Relaxed structures from a DFT study of interstitial H near the interface of amorphous Al2O3 on amorphous InGa3Zn2O8

They can include metastable forms and reference structures, such as a clean host or a free molecule. Learned potentials proposed many of the starting structures, and made any amorphous part.

A periodic cell (Al52Ga30HIn10O158Zn20, charge +1), relaxed in r2SCAN:
271
Lattice="11 0 0 0 11 0 0 0 25.3497" pbc="T T T"
Ga 8.348 3.9 0.229
O 7.849 9.376 0.227
O 0.268 9.908 0.286
In 2.503 3.906 0.434
Zn 7.539 0.327 0.7
Zn 3.59 0.677 0.678
O 5.597 7.202 0.732
Ga 9.572 9.092 0.925
Ga 5.53 5.239 0.957
Ga 3.428 7.346 1
O 5.778 3.195 1.207
O 3.673 5.473 1.161
O 8.936 5.463 1.151
In 10.969 6.192 1.242
O 1.504 7.728 1.197
O 8.964 2.822 1.617
O 2.976 2.291 1.673
Zn 10.911 2.869 1.695
O 3.279 10.101 1.724
O 0.351 0.988 1.77
Zn 1.428 9.707 1.9
O 8.969 10.557 2.128
O 6.252 0.351 2.175
O 0.769 4.466 2.326
O 9.854 7.797 2.331
Ga 6.026 2.095 2.615
O 6 5.506 2.796
Zn 8.29 6.403 2.754
O 3.921 7.821 2.782
O 7.252 7.99 3.126
Ga 10.27 0.378 3.156
Zn 8.67 3.685 3.271
Ga 5.611 7.281 3.332
Ga 3.844 9.857 3.441
In 7.27 10.011 3.448
Ga 2.805 2.005 3.45
O 0.362 9.83 3.603
O 4.631 2.539 3.858
O 7.263 2.454 3.945
Zn 4.76 4.572 3.889
O 0.94 6.717 3.887
Ga 10.703 8.069 3.961
O 2.865 0.34 4.132
Ga 1.252 4.812 4.072
O 10 1.855 4.287
O 8.72 5.247 4.304
Zn 2.791 7.13 4.311
O 5.408 9.76 4.396
O 1.738 2.938 4.581
O 3.096 5.202 4.672
O 8.645 10.68 4.904
O 2.936 8.903 5.046
Zn 1.594 10.339 5.111
Ga 8.305 1.525 5.208
O 5.144 7.207 5.166
Ga 5.483 2.448 5.547
O 5.893 4.257 5.613
O 10.075 8.013 5.668
Zn 10.707 2.907 5.846
O 0.521 4.7 5.827
Ga 4.609 8.843 5.963
O 6.647 1.145 6.109
In 7.812 4.982 6.199
Zn 4.803 5.834 6.414
O 8.75 2.877 6.5
In 2.45 3.862 6.507
Zn 10.75 6.314 6.602
O 4.046 2.424 6.733
In 9.105 9.573 6.655
O 0.579 10.321 6.699
O 4.539 10.429 7.002
O 7.091 9.15 7.205
O 0.962 2.469 7.445
Ga 6.319 10.807 7.369
O 9.187 5.732 7.495
O 1.282 7.058 7.561
Zn 1.574 0.615 7.708
O 6.322 5.966 7.651
O 3.621 5.085 7.753
O 4.219 8.025 7.781
Ga 0.853 8.777 7.766
O 8.843 0.272 7.992
Ga 4.453 1.911 8.444
In 8.041 2.212 8.473
O 10.109 8.968 8.533
O 6.133 1.153 8.7
Zn 2.897 6.713 8.678
In 6.193 7.797 8.747
Ga 3.872 9.758 8.678
O 3.152 0.73 8.886
O 2.043 9.5 8.92
Ga 5.47 4.808 8.969
Ga 0.362 2.707 9.202
O 7.146 3.978 9.163
Zn 8.802 5.12 9.26
O 9.645 3.171 9.58
O 5.498 9.664 9.632
Ga 9.636 10.794 9.645
O 0.237 0.846 9.713
O 4.493 3.279 9.666
O 1.584 3.886 9.928
O 7.841 7.29 9.92
Ga 9.573 7.88 9.945
O 4.925 6.286 9.966
Zn 1.917 0.035 10.342
O 10.179 6.215 10.332
Zn 6.325 0.192 10.541
O 8.251 0.853 10.517
O 2.307 6.907 10.719
Ga 3.103 3.29 10.86
O 9.832 9.435 11.013
In 0.838 5.408 11.229
O 3.025 9.804 11.299
O 2.458 1.69 11.539
In 9.271 2.294 11.65
Ga 4.256 6.441 11.701
Zn 7.628 6.524 11.702
O 5.355 1.043 12.011
O 3.508 4.664 12.044
Ga 2.183 8.357 11.961
O 10.682 3.741 12.131
H 9.242 4.715 12.084
O 8.257 4.706 12.17
O 5.918 7.035 12.4
Zn 3.787 0.088 12.522
O 10.394 0.938 12.853
Ga 1.185 1.368 12.879
Ga 9.824 9.121 12.87
O 8.41 7.914 12.975
O 0.598 8.327 12.997
O 3.425 7.51 13.059
O 0.765 5.642 13.325
Ga 6.221 1.868 13.368
O 8.09 2.135 13.514
O 2.1 10.932 13.548
O 6.059 3.7 13.568
Ga 6.653 8.312 13.566
Zn 4.185 4.195 13.755
O 6.489 10.11 13.79
Al 0.141 4.086 13.887
Al 7.837 4.126 13.854
O 1.324 2.762 13.984
Al 0.75 7.078 14.295
O 9.703 10.011 14.485
Ga 9.48 0.914 14.631
O 9.507 4.067 14.621
O 7.484 5.638 14.799
Al 3.759 7.533 14.875
O 4.22 5.732 15.022
O 5.534 1.427 15.09
O 5.788 7.65 15.136
O 3.471 9.312 15.175
Al 2.109 10.452 15.227
O 2.108 6.856 15.344
O 10.351 7.279 15.313
Al 6.452 10.889 15.343
O 3.313 3.455 15.469
Al 5.883 5.836 15.661
Al 8.79 6.502 15.731
Al 1.508 2.54 15.79
O 0.843 4.311 15.794
Al 2.547 5.153 15.847
O 8.057 0.431 15.898
O 10.558 1.933 15.873
O 2.331 0.992 16.035
Al 10.002 8.983 15.985
O 0.731 9.653 16.049
O 8.317 8.221 16.124
Al 4.805 2.731 16.166
Al 9.825 3.584 16.4
O 5.85 4.152 16.467
O 5.799 9.829 16.564
Al 6.661 8.241 16.777
Al 4.148 9.351 16.841
O 9.034 5.207 16.946
O 8.139 2.898 16.966
O 4.123 7.633 17.066
O 6.737 6.391 17.206
Al 7.36 4.452 17.383
Al 8.028 1.236 17.492
O 2.643 5.292 17.599
O 2.94 10.233 17.631
O 4.387 1.97 17.657
O 1.623 2.606 17.752
Al 1.203 9.639 17.793
Al 2.755 1.063 17.915
O 10.273 9.138 18.1
O 10.402 3.494 18.192
Al 2.923 6.962 18.161
O 6.612 0.637 18.348
O 1.483 7.973 18.251
Al 1.286 4.351 18.382
O 9.45 0.839 18.464
Al 0.007 1.83 18.532
O 6.947 8.556 18.505
O 0.981 0.246 18.573
O 0.212 5.748 18.592
Al 9.552 5.08 18.967
Al 7.339 6.85 18.969
Al 10.84 7.451 18.974
O 7.595 4.799 19.104
O 9.086 6.886 19.104
Al 5.214 1.577 19.216
Al 9.545 10.278 19.341
Al 6.458 10.071 19.432
O 4.774 9.374 19.6
O 3.469 0.968 19.664
O 3.533 6.798 19.787
O 6.046 2.919 20.14
O 1.973 4.261 20.092
O 6.036 6.454 20.109
O 0.558 1.928 20.242
O 8.06 10.149 20.236
Al 1.077 0.179 20.476
Al 6.22 4.71 20.543
O 5.769 0.468 20.63
Al 4.973 7.854 20.612
O 2.187 9.766 20.585
O 9.879 4.714 20.684
O 0.275 7.51 20.692
Al 3.867 10.499 20.672
O 10.537 10.339 20.764
Al 3.026 5.51 20.854
Al 1.387 3.043 21.265
O 4.453 4.609 21.405
Al 6.652 1.816 21.494
Al 1.811 8.174 21.541
O 6.33 8.663 21.53
Al 0.13 5.841 21.561
O 3.677 8.222 21.877
Al 7.702 9.608 21.892
O 8.332 2.361 21.968
O 7.267 4.891 22.039
O 1.885 6.27 21.956
Al 8.95 4.221 22.147
O 1.086 0.434 22.271
O 2.767 2.459 22.265
O 0.497 3.996 22.411
O 3.99 10.942 22.486
Al 10.71 10.2 22.591
Al 4.208 3.4 22.677
O 9.181 9.074 22.718
O 7.184 0.132 22.846
O 9.854 6.042 22.782
O 5.699 2.465 22.853
O 0.902 8.856 23.042
Al 2.559 0.833 23.053
Al 6.644 5.777 23.45
O 5.074 6.409 23.428
Al 8.533 1.397 23.47
Al 4.275 7.924 23.482
Al 5.453 10.82 23.523
Al 9.314 7.489 23.552
O 10.024 0.494 23.881
O 9.312 3.756 23.944
O 7.642 7.13 24.035
Al 0.077 3.976 24.085
O 5.459 9.152 24.124
O 4.096 3.5 24.436
O 2.951 8.033 24.641
O 2.143 0.558 24.706
Al 5.748 2.605 24.775
O 6.684 4.594 24.832
Al 1.123 8.406 24.786
O 5.167 0.871 24.908
O 7.574 1.933 24.875
O 0.96 5.178 25.005
O 10.331 7.716 24.993
O 0.551 2.607 25.098
Al 6.637 8.206 25.066
Al 0.436 0.762 25.242

A periodic cell (Al52Ga30HIn10O158Zn20, charge +1), relaxed in r2SCAN:
271
Lattice="11 0 0 0 11 0 0 0 25.3497" pbc="T T T"
Ga 8.346 3.894 0.229
O 7.856 9.373 0.227
O 0.269 9.901 0.29
In 2.496 3.901 0.442
Zn 7.554 0.322 0.709
Zn 3.584 0.678 0.682
O 5.597 7.196 0.734
Ga 9.574 9.085 0.932
Ga 5.528 5.23 0.953
Ga 3.425 7.34 1.001
O 8.939 5.457 1.145
O 5.779 3.187 1.208
O 3.672 5.468 1.163
In 10.969 6.186 1.239
O 1.503 7.723 1.196
O 8.958 2.813 1.616
O 2.975 2.287 1.68
Zn 10.905 2.863 1.702
O 3.28 10.108 1.736
O 0.351 0.983 1.771
Zn 1.432 9.699 1.905
O 8.979 10.549 2.138
O 6.266 0.342 2.178
O 0.773 4.462 2.319
O 9.861 7.79 2.333
Ga 6.031 2.085 2.613
Zn 8.294 6.402 2.747
O 6.011 5.502 2.787
O 3.925 7.824 2.777
O 7.256 7.996 3.1
Ga 10.284 0.368 3.165
Zn 8.665 3.678 3.27
Ga 5.619 7.281 3.304
Ga 2.813 1.999 3.459
Ga 3.85 9.866 3.452
In 7.288 10.01 3.466
O 0.375 9.824 3.613
O 4.641 2.535 3.857
Zn 4.776 4.569 3.887
O 0.958 6.722 3.876
O 7.264 2.439 3.954
Ga 10.71 8.063 3.964
O 2.856 0.337 4.15
Ga 1.265 4.82 4.063
O 10.013 1.854 4.282
O 8.734 5.245 4.287
Zn 2.807 7.133 4.314
O 5.42 9.779 4.398
O 1.744 2.947 4.574
O 3.112 5.205 4.66
O 8.67 10.673 4.925
O 5.174 7.218 5.145
O 2.961 8.901 5.05
Zn 1.6 10.312 5.137
Ga 8.33 1.52 5.215
Ga 5.522 2.45 5.535
O 5.92 4.264 5.608
O 10.082 8.008 5.667
Zn 10.728 2.927 5.832
O 0.544 4.718 5.821
Ga 4.64 8.848 5.961
O 6.68 1.153 6.13
In 7.837 5.001 6.187
Zn 4.839 5.855 6.397
O 8.775 2.89 6.487
In 2.477 3.871 6.489
Zn 10.785 6.331 6.614
O 4.069 2.426 6.707
In 9.151 9.57 6.691
O 0.601 10.286 6.742
O 4.576 10.435 6.998
O 7.133 9.157 7.23
O 0.987 2.488 7.424
Ga 6.354 10.808 7.388
O 9.206 5.756 7.476
O 6.355 5.996 7.64
O 1.322 7.056 7.575
Zn 1.555 0.633 7.707
O 3.666 5.085 7.726
O 4.262 8.032 7.775
Ga 0.863 8.76 7.853
O 8.873 0.295 8.011
Ga 4.466 1.902 8.411
In 8.057 2.245 8.457
O 10.113 8.944 8.578
O 6.149 1.167 8.703
Zn 2.944 6.707 8.679
Ga 3.903 9.758 8.666
In 6.234 7.808 8.771
O 3.162 0.721 8.853
Ga 5.487 4.816 8.925
O 2.09 9.453 8.988
O 7.171 4.011 9.142
Ga 0.395 2.74 9.184
Zn 8.829 5.177 9.246
O 9.689 3.25 9.528
O 4.526 3.279 9.628
O 5.529 9.688 9.632
O 0.298 0.876 9.666
Ga 9.65 10.905 9.68
O 1.629 3.938 9.869
O 4.904 6.277 9.933
O 7.843 7.303 10.008
Ga 9.562 7.939 10.061
Zn 1.963 0.037 10.329
O 10.199 6.256 10.329
O 8.263 0.991 10.515
Zn 6.323 0.247 10.554
O 2.322 6.878 10.742
Ga 3.138 3.323 10.809
O 9.887 9.551 11.03
In 0.81 5.374 11.204
O 3.068 9.847 11.344
O 2.503 1.733 11.499
In 9.125 2.601 11.607
Zn 7.645 6.244 11.683
Ga 4.272 6.387 11.687
Ga 2.281 8.35 11.938
O 5.35 1.057 12.046
O 10.984 3.403 12.125
O 8.217 4.47 12.137
O 3.527 4.637 12.057
O 5.948 6.921 12.363
Zn 3.695 0.214 12.547
O 10.396 0.799 12.73
Ga 1.084 1.615 12.723
Ga 10.414 9.879 12.788
O 8.344 7.824 12.899
O 0.699 8.454 13.003
O 3.486 7.489 13.051
O 0.588 5.665 13.266
Ga 6.23 1.845 13.413
O 1.931 0.057 13.486
Ga 6.571 8.247 13.511
O 8.108 2.039 13.572
H 8.968 7.644 13.613
O 6.052 3.658 13.688
Al 7.849 4.134 13.832
Zn 4.17 4.151 13.776
O 6.469 10.038 13.788
Al 0.147 4.066 13.895
O 1.369 2.775 14.051
Al 0.688 7.107 14.237
O 9.666 10.054 14.463
O 9.511 4.007 14.607
Ga 9.37 0.951 14.672
O 7.497 5.639 14.795
Al 3.719 7.509 14.873
O 4.191 5.707 15.034
O 5.512 1.377 15.115
O 5.755 7.619 15.12
O 3.385 9.318 15.121
Al 2.031 10.484 15.137
O 10.245 7.297 15.214
O 2.05 6.811 15.268
Al 6.423 10.835 15.332
O 3.308 3.436 15.513
Al 5.872 5.802 15.641
Al 1.523 2.515 15.818
O 0.818 4.299 15.82
Al 2.524 5.137 15.85
Al 8.724 6.503 15.825
O 8.013 0.366 15.942
O 10.533 1.901 15.868
Al 9.953 9.01 15.946
O 2.324 0.953 16.048
O 0.693 9.645 16.016
O 8.279 8.248 16.124
Al 4.804 2.705 16.184
Al 9.831 3.559 16.395
O 5.838 4.139 16.494
O 5.737 9.804 16.553
Al 6.612 8.236 16.767
Al 4.075 9.356 16.778
O 8.13 2.86 16.964
O 9.029 5.168 16.954
O 4.054 7.631 17.004
O 6.763 6.388 17.172
Al 7.353 4.404 17.392
Al 7.998 1.205 17.514
O 2.618 5.294 17.597
O 4.371 1.948 17.675
O 2.919 10.201 17.667
O 1.611 2.583 17.756
Al 1.172 9.63 17.767
Al 2.743 1.03 17.927
O 10.251 9.132 18.093
O 10.391 3.473 18.196
Al 2.898 6.963 18.156
O 1.45 7.961 18.226
O 6.582 0.61 18.361
Al 1.268 4.337 18.377
O 9.427 0.827 18.482
Al 10.989 1.811 18.545
O 6.906 8.537 18.495
O 0.957 0.228 18.574
O 0.194 5.733 18.593
Al 9.538 5.062 18.97
Al 7.319 6.839 18.962
Al 10.823 7.441 18.97
O 7.582 4.784 19.101
O 9.068 6.874 19.078
Al 5.192 1.556 19.234
Al 9.53 10.261 19.349
Al 6.435 10.054 19.435
O 4.764 9.355 19.63
O 3.447 0.946 19.682
O 3.518 6.792 19.775
O 6.034 2.904 20.143
O 1.962 4.246 20.084
O 6.016 6.434 20.095
O 0.55 1.912 20.248
O 8.041 10.111 20.234
Al 1.066 0.161 20.479
Al 6.203 4.694 20.547
O 5.758 0.455 20.645
Al 4.965 7.836 20.625
O 2.169 9.744 20.593
O 9.86 4.705 20.686
O 0.256 7.498 20.687
Al 3.846 10.474 20.688
Al 3.013 5.499 20.843
O 10.521 10.331 20.772
Al 1.381 3.03 21.265
O 4.439 4.6 21.402
Al 6.641 1.803 21.501
Al 1.797 8.158 21.544
Al 0.116 5.829 21.56
O 6.328 8.619 21.552
O 1.872 6.257 21.945
O 3.666 8.201 21.883
Al 7.689 9.586 21.898
O 8.322 2.349 21.97
O 7.255 4.884 22.038
Al 8.937 4.209 22.151
O 1.081 0.42 22.274
O 2.759 2.45 22.269
O 0.487 3.987 22.407
O 3.978 10.925 22.497
Al 10.701 10.189 22.597
Al 4.198 3.397 22.683
O 9.173 9.063 22.723
O 7.176 0.118 22.847
O 9.845 6.034 22.784
O 5.69 2.461 22.856
O 0.892 8.841 23.044
Al 2.552 0.825 23.058
O 5.065 6.394 23.431
Al 8.525 1.382 23.472
Al 6.639 5.772 23.452
Al 4.274 7.914 23.487
Al 5.445 10.811 23.532
Al 9.309 7.479 23.559
O 10.018 0.483 23.884
O 9.307 3.748 23.943
O 7.637 7.122 24.043
Al 0.073 3.968 24.083
O 5.457 9.143 24.131
O 4.09 3.494 24.442
O 2.949 8.028 24.642
O 2.138 0.554 24.71
Al 5.744 2.597 24.778
O 6.681 4.585 24.831
Al 1.12 8.399 24.789
O 5.158 0.866 24.91
O 7.569 1.922 24.874
O 0.959 5.172 24.998
O 10.33 7.709 24.996
O 0.543 2.6 25.099
Al 6.639 8.203 25.075
Al 0.432 0.756 25.247

A periodic cell (Al52Ga30HIn10O158Zn20, charge -1), relaxed in r2SCAN:
271
Lattice="11 0 0 0 11 0 0 0 25.3497" pbc="T T T"
Ga 8.365 3.883 0.205
O 7.85 9.355 0.236
O 0.282 9.894 0.273
In 2.509 3.892 0.403
Zn 7.544 0.316 0.702
Zn 3.597 0.674 0.681
O 5.625 7.175 0.768
Ga 9.579 9.082 0.922
Ga 5.534 5.215 0.961
Ga 3.425 7.326 1.003
O 8.939 5.447 1.131
O 3.674 5.455 1.146
O 5.763 3.174 1.2
In 10.969 6.181 1.248
O 1.505 7.715 1.195
O 8.985 2.794 1.578
O 0.35 0.98 1.748
O 2.968 2.291 1.669
Zn 10.933 2.865 1.663
O 3.286 10.095 1.725
Zn 1.433 9.704 1.894
O 8.973 10.548 2.128
O 6.259 0.343 2.176
O 0.754 4.462 2.33
O 9.851 7.791 2.329
Ga 6.019 2.087 2.62
Zn 8.285 6.387 2.735
O 5.98 5.482 2.808
O 3.91 7.807 2.78
Ga 10.274 0.384 3.15
O 7.248 7.973 3.133
Zn 8.712 3.627 3.251
Ga 5.602 7.266 3.322
Ga 3.84 9.852 3.449
Ga 2.795 2.013 3.451
In 7.273 9.997 3.456
O 0.367 9.836 3.593
O 7.268 2.445 3.93
O 4.624 2.523 3.864
Zn 4.736 4.561 3.909
O 0.936 6.725 3.869
Ga 10.696 8.076 3.962
O 2.854 0.343 4.115
Ga 1.237 4.816 4.08
O 8.71 5.209 4.246
O 9.984 1.864 4.271
Zn 2.779 7.139 4.343
O 5.409 9.762 4.393
O 1.73 2.946 4.578
O 3.077 5.21 4.671
O 8.64 10.683 4.911
O 2.95 8.921 5.041
Zn 1.597 10.353 5.123
Ga 8.278 1.518 5.215
O 5.135 7.213 5.16
Ga 5.437 2.419 5.577
O 5.845 4.237 5.621
O 10.047 8.035 5.649
O 0.497 4.709 5.825
Zn 10.673 2.92 5.868
Ga 4.625 8.856 5.985
O 6.62 1.128 6.113
In 7.757 4.96 6.122
Zn 4.767 5.871 6.432
O 8.731 2.858 6.495
In 2.412 3.874 6.537
Zn 10.739 6.338 6.64
O 4.003 2.426 6.749
In 9.088 9.583 6.678
O 0.568 10.347 6.69
O 4.537 10.449 7.009
O 7.07 9.146 7.208
O 9.106 5.756 7.357
O 1.341 7.112 7.425
Ga 6.316 10.809 7.438
O 0.935 2.488 7.451
O 3.585 5.114 7.747
O 6.287 5.989 7.65
Zn 1.504 0.625 7.776
O 4.218 8.046 7.796
Ga 0.844 8.793 7.759
O 8.79 0.267 8.057
Ga 4.424 1.93 8.468
In 8.041 2.231 8.511
O 10.103 8.989 8.49
O 6.113 1.195 8.718
Zn 2.853 6.728 8.713
Ga 3.86 9.779 8.69
In 6.19 7.795 8.8
O 3.139 0.734 8.904
O 2.025 9.517 8.925
Ga 5.446 4.828 8.968
O 7.126 4.003 9.11
Ga 0.368 2.772 9.229
Zn 8.744 5.185 9.155
O 9.647 3.241 9.551
O 5.529 9.718 9.605
O 0.252 0.876 9.679
O 4.459 3.316 9.658
Ga 9.61 10.883 9.744
O 1.587 4.005 9.845
O 10.316 6.256 9.777
Ga 9.559 7.891 9.884
O 4.899 6.311 9.964
O 7.849 7.233 9.967
Zn 1.913 0.066 10.382
Zn 6.329 0.254 10.583
O 8.249 0.982 10.557
O 2.252 6.92 10.688
Ga 3.041 3.387 10.844
O 9.85 9.424 10.999
In 0.647 5.518 11.163
O 3.04 9.835 11.305
O 2.432 1.772 11.54
In 9.191 2.605 11.677
Zn 7.77 6.301 11.763
Ga 4.36 6.403 11.751
Ga 2.241 8.339 11.934
O 3.593 4.675 12.033
O 5.337 1.056 12.051
O 0.034 3.614 12.064
O 8.227 4.474 12.13
O 6.033 6.959 12.374
Zn 3.718 0.172 12.545
H 10.632 6.224 12.471
O 10.297 1.066 12.802
Ga 1.088 1.497 12.839
Ga 9.892 9.027 12.86
O 3.502 7.524 13.036
O 8.471 7.841 12.95
O 0.709 8.316 13.052
Ga 6.191 1.909 13.409
O 2.007 0.019 13.509
Ga 6.719 8.266 13.523
O 8.051 2.143 13.617
O 6.005 3.713 13.659
Al 0.187 4.065 13.78
Al 7.859 4.103 13.828
Zn 4.103 4.167 13.782
O 6.545 10.06 13.757
O 1.358 5.356 13.989
O 1.235 2.707 14.151
Al 0.85 7.023 14.325
O 9.739 9.999 14.421
Ga 9.46 0.925 14.586
O 9.603 4.091 14.591
O 7.503 5.601 14.792
Al 3.793 7.572 14.877
O 4.184 5.754 14.995
O 5.509 1.387 15.106
O 5.808 7.628 15.089
O 3.493 9.393 15.127
Al 2.062 10.464 15.165
O 10.381 7.248 15.264
Al 6.473 10.865 15.297
O 3.269 3.446 15.475
O 2.151 7.086 15.487
Al 5.863 5.794 15.619
Al 2.407 5.205 15.698
Al 8.825 6.461 15.695
O 8.074 0.372 15.885
O 10.513 1.859 15.93
Al 1.464 2.472 15.902
Al 10.009 8.963 15.918
O 2.336 0.94 16.073
O 8.332 8.182 16.089
O 0.717 9.664 16.053
Al 4.766 2.727 16.16
O 0.783 4.192 16.24
Al 9.893 3.57 16.41
O 5.829 4.135 16.47
O 5.822 9.826 16.534
Al 6.643 8.209 16.732
Al 4.154 9.406 16.789
O 8.138 2.877 16.923
O 9.046 5.182 16.935
O 4.211 7.696 17.056
O 6.734 6.366 17.177
Al 7.367 4.426 17.343
Al 8.061 1.215 17.454
O 2.67 5.32 17.496
O 4.382 1.949 17.661
O 2.96 10.194 17.692
O 1.615 2.492 17.844
Al 1.205 9.605 17.79
Al 2.761 1.015 17.947
Al 2.961 6.965 18.072
O 10.278 9.089 18.121
Al 1.267 4.343 18.175
O 6.631 0.63 18.331
O 10.332 3.426 18.263
O 1.497 7.947 18.259
O 9.431 0.789 18.497
O 6.958 8.543 18.46
O 0.96 0.177 18.627
Al 10.991 1.791 18.587
O 0.203 5.715 18.593
Al 7.344 6.831 18.918
Al 9.553 5.031 18.962
Al 10.844 7.417 18.957
O 7.584 4.766 19.077
O 9.082 6.846 19.106
Al 5.229 1.562 19.202
Al 6.483 10.073 19.364
Al 9.544 10.219 19.351
O 3.501 0.938 19.684
O 3.563 6.791 19.725
O 4.836 9.359 19.657
O 1.98 4.233 19.996
O 6.041 2.915 20.13
O 6.062 6.447 20.09
O 8.046 10.054 20.243
O 0.542 1.869 20.3
Al 1.062 0.126 20.503
Al 6.233 4.704 20.505
O 5.814 0.464 20.626
Al 4.989 7.82 20.619
O 2.203 9.735 20.611
O 9.857 4.693 20.698
Al 3.021 5.482 20.748
O 0.259 7.494 20.685
Al 3.879 10.471 20.678
O 10.516 10.3 20.795
Al 1.413 3.05 21.198
O 4.45 4.611 21.374
Al 6.644 1.824 21.473
Al 0.13 5.816 21.53
Al 1.816 8.128 21.521
O 6.317 8.553 21.658
O 1.898 6.232 21.886
O 3.679 8.164 21.878
Al 7.683 9.541 21.901
O 8.324 2.325 21.972
O 7.261 4.87 22.032
Al 8.935 4.183 22.138
O 2.774 2.432 22.23
O 1.094 0.358 22.306
O 0.541 3.988 22.383
O 4.007 10.915 22.492
Al 4.204 3.397 22.643
Al 10.707 10.146 22.604
O 9.174 9.036 22.738
O 5.699 2.461 22.84
O 9.893 6.021 22.797
O 7.188 0.069 22.874
Al 2.57 0.817 23.041
O 0.897 8.792 23.042
Al 6.647 5.753 23.447
Al 8.512 1.33 23.458
O 5.072 6.369 23.491
Al 4.289 7.894 23.479
Al 5.46 10.781 23.537
Al 9.325 7.454 23.561
O 10.017 0.462 23.887
O 9.325 3.75 23.923
Al 0.09 3.983 24.046
O 7.653 7.09 24.056
O 5.442 9.127 24.174
O 4.092 3.482 24.41
O 2.959 8.005 24.641
O 2.16 0.565 24.704
Al 5.75 2.594 24.757
O 6.689 4.558 24.826
Al 1.13 8.376 24.784
O 5.17 0.86 24.903
O 7.575 1.91 24.86
O 0.963 5.172 25
O 10.332 7.7 25.007
O 0.558 2.604 25.066
Al 6.644 8.174 25.078
Al 0.442 0.752 25.217
